Relaxed structures from a DFT study of the reaction Ge (adatom) + Si (top layer) → Ge (top layer) + Si (adatom) (incorporation of an adatom) on clean Si(001)-2×1, strained by −1.5% in its plane

They can include metastable forms and reference structures, such as a clean host or a free molecule. Learned potentials proposed many of the starting structures, and made any amorphous part.

A slab (GeH32Si112), relaxed in r2SCAN+rVV10 with the first 64 atoms held:
145
Lattice="15.1441 0 0 0 15.1441 0 0 0 25" pbc="T T F"
H 1.893 0.771 6
H 5.679 0.771 6
H 9.465 0.771 6
H 13.251 0.771 6
H 1.893 3.015 6
H 5.679 3.015 6
H 9.465 3.015 6
H 13.251 3.015 6
H 1.893 4.557 6
H 5.679 4.557 6
H 9.465 4.557 6
H 13.251 4.557 6
H 1.893 6.801 6
H 5.679 6.801 6
H 9.465 6.801 6
H 13.251 6.801 6
H 1.893 8.343 6
H 5.679 8.343 6
H 9.465 8.343 6
H 13.251 8.343 6
H 1.893 10.587 6
H 5.679 10.587 6
H 9.465 10.587 6
H 13.251 10.587 6
H 1.893 12.129 6
H 5.679 12.129 6
H 9.465 12.129 6
H 13.251 12.129 6
H 1.893 14.373 6
H 5.679 14.373 6
H 9.465 14.373 6
H 13.251 14.373 6
Si 1.893 1.893 6.98
Si 5.679 1.893 6.98
Si 9.465 1.893 6.98
Si 13.251 1.893 6.98
Si 1.893 5.679 6.98
Si 5.679 5.679 6.98
Si 9.465 5.679 6.98
Si 13.251 5.679 6.98
Si 1.893 9.465 6.98
Si 5.679 9.465 6.98
Si 9.465 9.465 6.98
Si 13.251 9.465 6.98
Si 1.893 13.251 6.98
Si 5.679 13.251 6.98
Si 9.465 13.251 6.98
Si 13.251 13.251 6.98
Si 0 1.893 8.354
Si 3.786 1.893 8.354
Si 7.572 1.893 8.354
Si 11.358 1.893 8.354
Si 0 5.679 8.354
Si 3.786 5.679 8.354
Si 7.572 5.679 8.354
Si 11.358 5.679 8.354
Si 0 9.465 8.354
Si 3.786 9.465 8.354
Si 7.572 9.465 8.354
Si 11.358 9.465 8.354
Si 0 13.251 8.354
Si 3.786 13.251 8.354
Si 7.572 13.251 8.354
Si 11.358 13.251 8.354
Si 3.847 -0.001 9.724
Si 7.567 0.002 9.738
Si 11.415 0.002 9.736
Si 15.113 0.005 9.737
Si 3.795 3.783 9.719
Si 7.505 3.785 9.727
Si 11.367 3.787 9.728
Si 15.09 3.777 9.71
Si 0.001 7.582 9.706
Si 3.846 7.574 9.719
Si 7.552 7.575 9.723
Si 11.413 7.572 9.721
Si 3.805 11.359 9.722
Si 7.523 11.351 9.738
Si 11.376 11.352 9.732
Si 15.08 11.359 9.726
Si 1.917 0.003 11
Si 9.501 0.013 11.041
Si 1.861 3.782 11
Si 9.429 3.756 11.015
Si 1.922 7.572 11.002
Si 9.486 7.553 11.008
Si 9.451 11.333 11.038
Si 1.868 11.362 10.999
Si 13.298 7.604 11.144
Si 13.263 0.026 11.22
Si 5.636 3.772 11.181
Si 13.238 3.758 11.16
Si 5.7 7.574 11.183
Si 5.65 11.363 11.189
Si 13.222 11.371 11.199
Si 5.706 15.142 11.189
Si 1.872 5.677 12.342
Si 9.382 5.661 12.341
Si 1.899 9.469 12.341
Si 1.895 13.254 12.345
Si 1.886 1.893 12.352
Si 9.491 1.902 12.411
Si 9.493 9.415 12.394
Si 9.474 13.239 12.362
Si 13.311 5.69 12.484
Si 5.675 1.885 12.609
Si 5.627 5.673 12.578
Si 5.663 9.468 12.601
Si 13.276 9.467 12.606
Si 5.683 13.251 12.614
Si 13.25 13.264 12.623
Si 13.212 1.921 12.663
Si 11.308 5.697 13.655
Si 3.688 1.781 13.889
Si 0.086 2.016 13.893
Si 7.652 2.01 13.895
Si 7.581 5.505 13.871
Si 0.067 5.57 13.881
Si 3.662 5.785 13.878
Si 3.684 9.35 13.892
Si 11.319 9.37 13.935
Si 0.111 9.588 13.886
Si 7.643 9.579 13.891
Si 0.103 13.149 13.889
Si 7.676 13.15 13.889
Si 3.692 13.366 13.888
Si 11.268 13.392 13.913
Si 11.228 1.937 13.994
Si 0.992 0.014 14.63
Si 8.551 0.019 14.642
Si 2.778 3.781 14.626
Si 8.395 7.522 14.587
Si 0.973 7.569 14.618
Si 2.8 11.362 14.63
Si 10.386 11.381 14.66
Si 10.46 3.913 15.096
Si 10.671 7.45 15.172
Si 3.207 0.002 15.387
Si 10.758 0.046 15.375
Si 0.558 3.798 15.388
Si 8.08 3.787 15.406
Si 3.189 7.563 15.383
Si 0.585 11.367 15.39
Si 8.163 11.359 15.374
Ge 11.973 5.543 16.066

A slab (GeH32Si112), relaxed in r2SCAN+rVV10 with the first 64 atoms held:
145
Lattice="15.1441 0 0 0 15.1441 0 0 0 25" pbc="T T F"
H 1.893 0.771 6
H 5.679 0.771 6
H 9.465 0.771 6
H 13.251 0.771 6
H 1.893 3.015 6
H 5.679 3.015 6
H 9.465 3.015 6
H 13.251 3.015 6
H 1.893 4.557 6
H 5.679 4.557 6
H 9.465 4.557 6
H 13.251 4.557 6
H 1.893 6.801 6
H 5.679 6.801 6
H 9.465 6.801 6
H 13.251 6.801 6
H 1.893 8.343 6
H 5.679 8.343 6
H 9.465 8.343 6
H 13.251 8.343 6
H 1.893 10.587 6
H 5.679 10.587 6
H 9.465 10.587 6
H 13.251 10.587 6
H 1.893 12.129 6
H 5.679 12.129 6
H 9.465 12.129 6
H 13.251 12.129 6
H 1.893 14.373 6
H 5.679 14.373 6
H 9.465 14.373 6
H 13.251 14.373 6
Si 1.893 1.893 6.98
Si 5.679 1.893 6.98
Si 9.465 1.893 6.98
Si 13.251 1.893 6.98
Si 1.893 5.679 6.98
Si 5.679 5.679 6.98
Si 9.465 5.679 6.98
Si 13.251 5.679 6.98
Si 1.893 9.465 6.98
Si 5.679 9.465 6.98
Si 9.465 9.465 6.98
Si 13.251 9.465 6.98
Si 1.893 13.251 6.98
Si 5.679 13.251 6.98
Si 9.465 13.251 6.98
Si 13.251 13.251 6.98
Si 0 1.893 8.354
Si 3.786 1.893 8.354
Si 7.572 1.893 8.354
Si 11.358 1.893 8.354
Si 0 5.679 8.354
Si 3.786 5.679 8.354
Si 7.572 5.679 8.354
Si 11.358 5.679 8.354
Si 0 9.465 8.354
Si 3.786 9.465 8.354
Si 7.572 9.465 8.354
Si 11.358 9.465 8.354
Si 0 13.251 8.354
Si 3.786 13.251 8.354
Si 7.572 13.251 8.354
Si 11.358 13.251 8.354
Si 15.083 0.001 9.724
Si 3.85 3.786 9.727
Si 7.554 3.792 9.732
Si 11.407 3.793 9.738
Si 15.125 3.785 9.722
Si 3.785 7.562 9.706
Si 7.517 7.572 9.721
Si 11.378 7.569 9.723
Si 15.084 7.57 9.719
Si 3.84 11.367 9.711
Si 7.563 11.357 9.728
Si 11.425 11.359 9.727
Si 15.135 11.361 9.719
Si 3.817 15.139 9.737
Si 7.515 15.142 9.736
Si 11.363 15.142 9.738
Si 1.918 3.782 10.999
Si 9.478 3.81 11.037
Si 1.864 7.572 11.002
Si 9.445 7.59 11.008
Si 1.925 11.362 11
Si 9.502 11.387 11.016
Si 1.869 15.141 11
Si 9.429 15.13 11.041
Si 5.633 7.54 11.144
Si 13.224 0.002 11.189
Si 5.708 3.773 11.2
Si 13.28 3.781 11.189
Si 13.23 7.571 11.183
Si 5.692 11.387 11.16
Si 13.294 11.372 11.18
Si 5.667 15.118 11.22
Si 1.89 1.89 12.344
Si 1.887 5.675 12.341
Si 1.914 9.467 12.342
Si 9.548 9.482 12.342
Si 9.456 1.904 12.362
Si 9.437 5.728 12.393
Si 9.439 13.242 12.411
Si 1.899 13.251 12.353
Si 5.619 9.454 12.484
Si 5.68 1.88 12.624
Si 13.247 1.893 12.614
Si 5.654 5.677 12.606
Si 13.267 5.676 12.6
Si 13.303 9.472 12.578
Si 13.255 13.259 12.608
Si 5.718 13.223 12.664
Si 7.622 9.447 13.656
Si 0.094 1.779 13.887
Si 7.662 1.752 13.914
Si 3.683 1.994 13.889
Si 11.254 1.997 13.89
Si 3.675 5.556 13.886
Si 11.286 5.566 13.89
Si 0.102 5.795 13.893
Si 7.612 5.774 13.934
Si 0.124 9.36 13.877
Si 3.719 9.574 13.88
Si 11.35 9.641 13.872
Si 3.7 13.128 13.894
Si 11.277 13.135 13.895
Si 0.098 13.364 13.889
Si 7.702 13.207 13.994
Si 0.986 3.783 14.629
Si 2.813 7.575 14.618
Si 10.536 7.624 14.586
Si 1.007 11.365 14.626
Si 2.792 15.129 14.63
Si 10.381 15.127 14.642
Si 8.545 3.763 14.66
Si 8.471 11.231 15.096
Si 8.26 7.694 15.172
Si 0.577 -0.001 15.388
Si 3.201 3.776 15.39
Si 10.768 3.787 15.376
Si 0.597 7.582 15.383
Si 3.228 11.345 15.389
Si 10.851 11.359 15.407
Si 8.175 15.098 15.375
Ge 6.958 9.6 16.067

A slab (GeH32Si112), relaxed in r2SCAN+rVV10 with the first 64 atoms held:
145
Lattice="15.1441 0 0 0 15.1441 0 0 0 25" pbc="T T F"
H 1.893 0.771 6
H 5.679 0.771 6
H 9.465 0.771 6
H 13.251 0.771 6
H 1.893 3.015 6
H 5.679 3.015 6
H 9.465 3.015 6
H 13.251 3.015 6
H 1.893 4.557 6
H 5.679 4.557 6
H 9.465 4.557 6
H 13.251 4.557 6
H 1.893 6.801 6
H 5.679 6.801 6
H 9.465 6.801 6
H 13.251 6.801 6
H 1.893 8.343 6
H 5.679 8.343 6
H 9.465 8.343 6
H 13.251 8.343 6
H 1.893 10.587 6
H 5.679 10.587 6
H 9.465 10.587 6
H 13.251 10.587 6
H 1.893 12.129 6
H 5.679 12.129 6
H 9.465 12.129 6
H 13.251 12.129 6
H 1.893 14.373 6
H 5.679 14.373 6
H 9.465 14.373 6
H 13.251 14.373 6
Si 1.893 1.893 6.98
Si 5.679 1.893 6.98
Si 9.465 1.893 6.98
Si 13.251 1.893 6.98
Si 1.893 5.679 6.98
Si 5.679 5.679 6.98
Si 9.465 5.679 6.98
Si 13.251 5.679 6.98
Si 1.893 9.465 6.98
Si 5.679 9.465 6.98
Si 9.465 9.465 6.98
Si 13.251 9.465 6.98
Si 1.893 13.251 6.98
Si 5.679 13.251 6.98
Si 9.465 13.251 6.98
Si 13.251 13.251 6.98
Si 0 1.893 8.354
Si 3.786 1.893 8.354
Si 7.572 1.893 8.354
Si 11.358 1.893 8.354
Si 0 5.679 8.354
Si 3.786 5.679 8.354
Si 7.572 5.679 8.354
Si 11.358 5.679 8.354
Si 0 9.465 8.354
Si 3.786 9.465 8.354
Si 7.572 9.465 8.354
Si 11.358 9.465 8.354
Si 0 13.251 8.354
Si 3.786 13.251 8.354
Si 7.572 13.251 8.354
Si 11.358 13.251 8.354
Si 7.558 0.001 9.731
Si 11.413 0.001 9.733
Si 15.118 0.001 9.73
Si 3.803 3.784 9.719
Si 7.518 3.789 9.73
Si 11.374 3.785 9.726
Si 15.091 3.781 9.716
Si 3.853 7.573 9.726
Si 7.55 7.571 9.725
Si 11.414 7.572 9.727
Si 15.13 7.574 9.725
Si 3.81 11.355 9.729
Si 7.508 11.358 9.724
Si 11.378 11.36 9.721
Si 15.085 11.359 9.724
Si 3.843 15.141 9.721
Si 9.492 0.014 11.026
Si 1.869 3.783 10.999
Si 9.447 3.805 11.02
Si 1.924 7.574 11.002
Si 9.485 7.575 11.006
Si 1.869 11.357 11.001
Si 9.441 11.367 10.993
Si 1.916 15.142 11
Si 13.269 0.003 11.206
Si 5.646 3.775 11.179
Si 13.235 3.765 11.169
Si 5.708 7.568 11.199
Si 13.279 7.574 11.185
Si 5.657 11.344 11.205
Si 13.224 11.366 11.188
Si 5.7 15.132 11.184
Si 1.884 1.891 12.346
Si 1.901 5.677 12.342
Si 9.432 9.473 12.33
Si 1.888 13.249 12.345
Si 9.448 1.917 12.374
Si 9.44 5.699 12.368
Si 1.899 9.466 12.35
Si 9.451 13.252 12.356
Si 5.661 1.878 12.59
Si 13.236 1.901 12.628
Si 5.676 5.66 12.596
Si 13.294 5.657 12.564
Si 5.703 9.454 12.639
Si 13.266 9.472 12.602
Si 5.674 13.244 12.612
Si 13.243 13.251 12.622
Si 11.32 5.739 13.829
Si 11.246 9.468 13.837
Si 3.684 1.773 13.883
Si 11.244 1.84 13.924
Si 0.091 2.004 13.892
Si 7.625 2.006 13.883
Si 0.107 5.557 13.883
Si 7.652 5.589 13.876
Si 3.696 5.785 13.882
Si 3.698 9.348 13.895
Si 7.717 9.546 13.911
Si 0.102 9.579 13.894
Si 0.094 13.134 13.892
Si 7.654 13.129 13.901
Si 3.684 13.359 13.887
Si 11.25 13.386 13.901
Si 8.519 0.007 14.622
Si 2.802 3.781 14.623
Si 0.988 7.567 14.623
Si 2.799 11.352 14.633
Si 0.986 15.142 14.627
Si 10.305 3.831 14.685
Si 10.305 11.415 14.661
Si 8.176 7.54 15.064
Si 10.772 7.58 15.13
Si 10.734 0.029 15.372
Si 0.588 3.782 15.389
Si 8.06 3.799 15.406
Si 3.202 7.563 15.383
Si 8.099 11.349 15.418
Si 0.583 11.358 15.395
Si 3.201 15.14 15.386
Ge 9.436 6.452 16.751

A slab (GeH32Si112), relaxed in r2SCAN+rVV10 with the first 64 atoms held:
145
Lattice="15.1441 0 0 0 15.1441 0 0 0 25" pbc="T T F"
H 1.893 0.771 6
H 5.679 0.771 6
H 9.465 0.771 6
H 13.251 0.771 6
H 1.893 3.015 6
H 5.679 3.015 6
H 9.465 3.015 6
H 13.251 3.015 6
H 1.893 4.557 6
H 5.679 4.557 6
H 9.465 4.557 6
H 13.251 4.557 6
H 1.893 6.801 6
H 5.679 6.801 6
H 9.465 6.801 6
H 13.251 6.801 6
H 1.893 8.343 6
H 5.679 8.343 6
H 9.465 8.343 6
H 13.251 8.343 6
H 1.893 10.587 6
H 5.679 10.587 6
H 9.465 10.587 6
H 13.251 10.587 6
H 1.893 12.129 6
H 5.679 12.129 6
H 9.465 12.129 6
H 13.251 12.129 6
H 1.893 14.373 6
H 5.679 14.373 6
H 9.465 14.373 6
H 13.251 14.373 6
Si 1.893 1.893 6.98
Si 5.679 1.893 6.98
Si 9.465 1.893 6.98
Si 13.251 1.893 6.98
Si 1.893 5.679 6.98
Si 5.679 5.679 6.98
Si 9.465 5.679 6.98
Si 13.251 5.679 6.98
Si 1.893 9.465 6.98
Si 5.679 9.465 6.98
Si 9.465 9.465 6.98
Si 13.251 9.465 6.98
Si 1.893 13.251 6.98
Si 5.679 13.251 6.98
Si 9.465 13.251 6.98
Si 13.251 13.251 6.98
Si 0 1.893 8.354
Si 3.786 1.893 8.354
Si 7.572 1.893 8.354
Si 11.358 1.893 8.354
Si 0 5.679 8.354
Si 3.786 5.679 8.354
Si 7.572 5.679 8.354
Si 11.358 5.679 8.354
Si 0 9.465 8.354
Si 3.786 9.465 8.354
Si 7.572 9.465 8.354
Si 11.358 9.465 8.354
Si 0 13.251 8.354
Si 3.786 13.251 8.354
Si 7.572 13.251 8.354
Si 11.358 13.251 8.354
Si 3.812 -0.001 9.73
Si 7.516 -0.001 9.732
Si 15.086 0.002 9.721
Si 3.845 3.785 9.724
Si 7.552 3.784 9.72
Si 11.423 3.786 9.724
Si 15.12 3.789 9.729
Si 3.8 7.57 9.725
Si 7.517 7.572 9.727
Si 11.38 7.573 9.726
Si 15.077 7.571 9.726
Si 3.84 11.363 9.716
Si 7.557 11.359 9.726
Si 11.412 11.355 9.73
Si 15.127 11.36 9.719
Si 11.372 15.143 9.731
Si 1.87 0.001 11
Si 1.917 3.788 11.001
Si 9.489 3.776 10.991
Si 1.862 7.571 11.002
Si 9.445 7.569 11.006
Si 9.484 11.337 11.021
Si 1.918 11.361 10.999
Si 9.438 15.129 11.025
Si 13.229 0.012 11.185
Si 5.707 3.779 11.188
Si 13.273 3.801 11.205
Si 5.652 7.571 11.185
Si 13.223 7.576 11.2
Si 5.696 11.379 11.169
Si 13.284 11.368 11.18
Si 5.661 15.141 11.206
Si 1.898 1.895 12.345
Si 9.498 5.67 12.328
Si 1.886 9.467 12.342
Si 1.902 13.253 12.345
Si 9.479 1.891 12.355
Si 1.887 5.679 12.35
Si 9.492 9.444 12.37
Si 9.482 13.226 12.373
Si 5.687 1.894 12.622
Si 13.256 1.9 12.612
Si 5.665 5.673 12.602
Si 13.227 5.691 12.639
Si 5.638 9.487 12.564
Si 13.254 9.484 12.598
Si 5.695 13.243 12.627
Si 13.269 13.264 12.592
Si 7.685 5.677 13.834
Si 7.612 9.406 13.83
Si 0.102 1.786 13.887
Si 7.68 1.76 13.901
Si 3.692 2.009 13.891
Si 11.276 2.016 13.9
Si 3.685 5.566 13.893
Si 11.21 5.6 13.909
Si 0.088 5.796 13.895
Si 0.091 9.36 13.883
Si 3.68 9.588 13.882
Si 11.278 9.557 13.879
Si 3.696 13.14 13.891
Si 11.303 13.138 13.885
Si 7.687 13.307 13.923
Si 0.103 13.369 13.883
Si 2.8 0.002 14.626
Si 0.987 3.793 14.632
Si 2.8 7.578 14.623
Si 0.988 11.362 14.624
Si 10.408 15.138 14.622
Si 8.625 3.731 14.66
Si 8.626 11.315 14.685
Si 8.155 7.563 15.131
Si 10.754 7.603 15.068
Si 0.586 0.003 15.385
Si 3.203 3.787 15.393
Si 10.831 3.797 15.416
Si 0.586 7.582 15.382
Si 10.87 11.348 15.408
Si 3.202 11.362 15.389
Si 8.194 15.117 15.373
Ge 9.489 8.666 16.769

A slab (GeH32Si112), relaxed in r2SCAN+rVV10 with the first 64 atoms held:
145
Lattice="15.1441 0 0 0 15.1441 0 0 0 25" pbc="T T F"
H 1.893 0.771 6
H 5.679 0.771 6
H 9.465 0.771 6
H 13.251 0.771 6
H 1.893 3.015 6
H 5.679 3.015 6
H 9.465 3.015 6
H 13.251 3.015 6
H 1.893 4.557 6
H 5.679 4.557 6
H 9.465 4.557 6
H 13.251 4.557 6
H 1.893 6.801 6
H 5.679 6.801 6
H 9.465 6.801 6
H 13.251 6.801 6
H 1.893 8.343 6
H 5.679 8.343 6
H 9.465 8.343 6
H 13.251 8.343 6
H 1.893 10.587 6
H 5.679 10.587 6
H 9.465 10.587 6
H 13.251 10.587 6
H 1.893 12.129 6
H 5.679 12.129 6
H 9.465 12.129 6
H 13.251 12.129 6
H 1.893 14.373 6
H 5.679 14.373 6
H 9.465 14.373 6
H 13.251 14.373 6
Si 1.893 1.893 6.98
Si 5.679 1.893 6.98
Si 9.465 1.893 6.98
Si 13.251 1.893 6.98
Si 1.893 5.679 6.98
Si 5.679 5.679 6.98
Si 9.465 5.679 6.98
Si 13.251 5.679 6.98
Si 1.893 9.465 6.98
Si 5.679 9.465 6.98
Si 9.465 9.465 6.98
Si 13.251 9.465 6.98
Si 1.893 13.251 6.98
Si 5.679 13.251 6.98
Si 9.465 13.251 6.98
Si 13.251 13.251 6.98
Si 0 1.893 8.354
Si 3.786 1.893 8.354
Si 7.572 1.893 8.354
Si 11.358 1.893 8.354
Si 0 5.679 8.354
Si 3.786 5.679 8.354
Si 7.572 5.679 8.354
Si 11.358 5.679 8.354
Si 0 9.465 8.354
Si 3.786 9.465 8.354
Si 7.572 9.465 8.354
Si 11.358 9.465 8.354
Si 0 13.251 8.354
Si 3.786 13.251 8.354
Si 7.572 13.251 8.354
Si 11.358 13.251 8.354
Si 3.845 0.002 9.723
Si 7.553 0.002 9.722
Si 11.422 0 9.725
Si 3.813 3.788 9.731
Si 7.517 3.787 9.733
Si 11.372 3.787 9.732
Si 15.087 3.783 9.721
Si 3.839 7.567 9.715
Si 7.555 7.571 9.724
Si 11.412 7.575 9.73
Si 15.127 7.57 9.718
Si 3.8 11.361 9.724
Si 7.517 11.358 9.727
Si 11.38 11.357 9.725
Si 15.078 11.36 9.726
Si 15.12 15.141 9.73
Si 1.917 -0.001 11.001
Si 9.49 0.007 10.995
Si 1.87 3.785 11.001
Si 9.438 3.799 11.027
Si 1.917 7.569 10.998
Si 9.482 7.59 11.018
Si 1.862 11.359 11.002
Si 9.446 11.359 11.007
Si 5.706 0.011 11.186
Si 5.662 3.793 11.207
Si 13.23 3.772 11.184
Si 5.696 7.552 11.167
Si 13.284 7.56 11.179
Si 5.652 11.362 11.184
Si 13.223 11.353 11.199
Si 13.272 15.128 11.206
Si 1.899 1.892 12.345
Si 1.903 5.678 12.346
Si 1.885 9.462 12.342
Si 9.498 13.255 12.331
Si 9.479 1.893 12.36
Si 9.481 5.703 12.373
Si 9.491 9.482 12.368
Si 1.886 13.251 12.35
Si 5.688 1.895 12.621
Si 13.256 1.885 12.612
Si 5.698 5.691 12.63
Si 13.271 5.663 12.592
Si 5.636 9.444 12.56
Si 13.255 9.444 12.595
Si 13.225 13.237 12.642
Si 5.661 13.261 12.6
Si 7.609 9.53 13.825
Si 7.681 13.263 13.833
Si 3.693 1.781 13.891
Si 11.277 1.77 13.905
Si 0.103 1.998 13.887
Si 7.678 2.034 13.905
Si 0.105 5.557 13.884
Si 7.692 5.637 13.926
Si 3.698 5.796 13.891
Si 11.304 5.79 13.882
Si 3.68 9.346 13.88
Si 11.279 9.369 13.876
Si 0.09 9.567 13.882
Si 0.088 13.131 13.896
Si 11.21 13.325 13.915
Si 3.684 13.37 13.894
Si 2.804 3.789 14.628
Si 10.407 3.792 14.622
Si 0.989 7.565 14.624
Si 2.8 11.357 14.622
Si 0.988 15.135 14.632
Si 8.624 0.063 14.662
Si 8.631 7.631 14.696
Si 10.747 11.316 15.069
Si 8.153 11.373 15.117
Si 3.203 0.004 15.394
Si 0.589 3.78 15.385
Si 8.193 3.822 15.374
Si 3.203 7.573 15.39
Si 10.88 7.581 15.408
Si 0.586 11.345 15.382
Si 10.829 15.132 15.419
Ge 9.464 10.234 16.747

A slab (GeH32Si112), relaxed in r2SCAN+rVV10 with the first 64 atoms held:
145
Lattice="15.1441 0 0 0 15.1441 0 0 0 25" pbc="T T F"
H 1.893 0.771 6
H 5.679 0.771 6
H 9.465 0.771 6
H 13.251 0.771 6
H 1.893 3.015 6
H 5.679 3.015 6
H 9.465 3.015 6
H 13.251 3.015 6
H 1.893 4.557 6
H 5.679 4.557 6
H 9.465 4.557 6
H 13.251 4.557 6
H 1.893 6.801 6
H 5.679 6.801 6
H 9.465 6.801 6
H 13.251 6.801 6
H 1.893 8.343 6
H 5.679 8.343 6
H 9.465 8.343 6
H 13.251 8.343 6
H 1.893 10.587 6
H 5.679 10.587 6
H 9.465 10.587 6
H 13.251 10.587 6
H 1.893 12.129 6
H 5.679 12.129 6
H 9.465 12.129 6
H 13.251 12.129 6
H 1.893 14.373 6
H 5.679 14.373 6
H 9.465 14.373 6
H 13.251 14.373 6
Si 1.893 1.893 6.98
Si 5.679 1.893 6.98
Si 9.465 1.893 6.98
Si 13.251 1.893 6.98
Si 1.893 5.679 6.98
Si 5.679 5.679 6.98
Si 9.465 5.679 6.98
Si 13.251 5.679 6.98
Si 1.893 9.465 6.98
Si 5.679 9.465 6.98
Si 9.465 9.465 6.98
Si 13.251 9.465 6.98
Si 1.893 13.251 6.98
Si 5.679 13.251 6.98
Si 9.465 13.251 6.98
Si 13.251 13.251 6.98
Si 0 1.893 8.354
Si 3.786 1.893 8.354
Si 7.572 1.893 8.354
Si 11.358 1.893 8.354
Si 0 5.679 8.354
Si 3.786 5.679 8.354
Si 7.572 5.679 8.354
Si 11.358 5.679 8.354
Si 0 9.465 8.354
Si 3.786 9.465 8.354
Si 7.572 9.465 8.354
Si 11.358 9.465 8.354
Si 0 13.251 8.354
Si 3.786 13.251 8.354
Si 7.572 13.251 8.354
Si 11.358 13.251 8.354
Si 7.563 0.001 9.737
Si 11.411 0.002 9.737
Si 15.11 0.005 9.737
Si 3.8 3.782 9.715
Si 7.519 3.788 9.729
Si 11.378 3.784 9.721
Si 15.095 3.779 9.711
Si 3.849 7.575 9.723
Si 7.546 7.573 9.722
Si 11.408 7.572 9.728
Si 15.132 7.576 9.721
Si 3.818 11.353 9.734
Si 7.511 11.357 9.729
Si 11.373 11.359 9.726
Si 15.091 11.363 9.72
Si 3.839 15.139 9.719
Si 1.912 0.002 11.001
Si 9.496 0.014 11.042
Si 1.868 3.781 10.998
Si 9.452 3.793 11.012
Si 1.923 7.576 11.002
Si 9.476 7.571 11.005
Si 1.873 11.356 11
Si 9.438 11.36 11.011
Si 13.259 0.025 11.221
Si 5.642 3.766 11.172
Si 13.24 3.76 11.159
Si 5.703 7.569 11.194
Si 13.28 7.585 11.175
Si 5.666 11.33 11.218
Si 13.23 11.386 11.179
Si 5.696 15.118 11.178
Si 1.899 5.677 12.337
Si 9.436 9.454 12.344
Si 1.889 13.25 12.341
Si 1.875 1.892 12.352
Si 9.454 1.925 12.384
Si 9.422 5.685 12.351
Si 1.908 9.467 12.353
Si 9.454 13.248 12.378
Si 13.311 5.657 12.533
Si 5.647 1.863 12.576
Si 5.662 5.657 12.575
Si 13.291 9.493 12.581
Si 5.678 13.235 12.617
Si 13.242 13.266 12.627
Si 13.21 1.927 12.656
Si 5.719 9.434 12.66
Si 11.327 5.772 13.759
Si 11.28 9.546 13.806
Si 3.68 1.763 13.885
Si 0.08 2.02 13.9
Si 7.611 1.973 13.855
Si 7.624 5.535 13.851
Si 0.107 5.565 13.875
Si 3.691 5.774 13.874
Si 3.704 9.337 13.904
Si 0.109 9.595 13.895
Si 0.097 13.148 13.886
Si 7.652 13.105 13.923
Si 3.682 13.35 13.883
Si 11.261 13.441 13.926
Si 11.208 1.952 13.968
Si 7.737 9.483 13.952
Si 0.981 0.013 14.628
Si 2.799 3.772 14.622
Si 0.983 7.576 14.617
Si 2.801 11.343 14.633
Si 8.516 15.134 14.627
Si 10.317 11.47 14.674
Si 10.258 3.968 14.801
Si 10.816 7.623 15.02
Si 8.252 7.438 15.063
Si 10.725 0.091 15.376
Si 0.585 3.797 15.392
Si 7.962 3.761 15.388
Si 3.195 7.549 15.381
Si 8.114 11.32 15.427
Si 0.585 11.372 15.395
Si 3.196 15.131 15.385
Ge 9.681 6.295 16.636
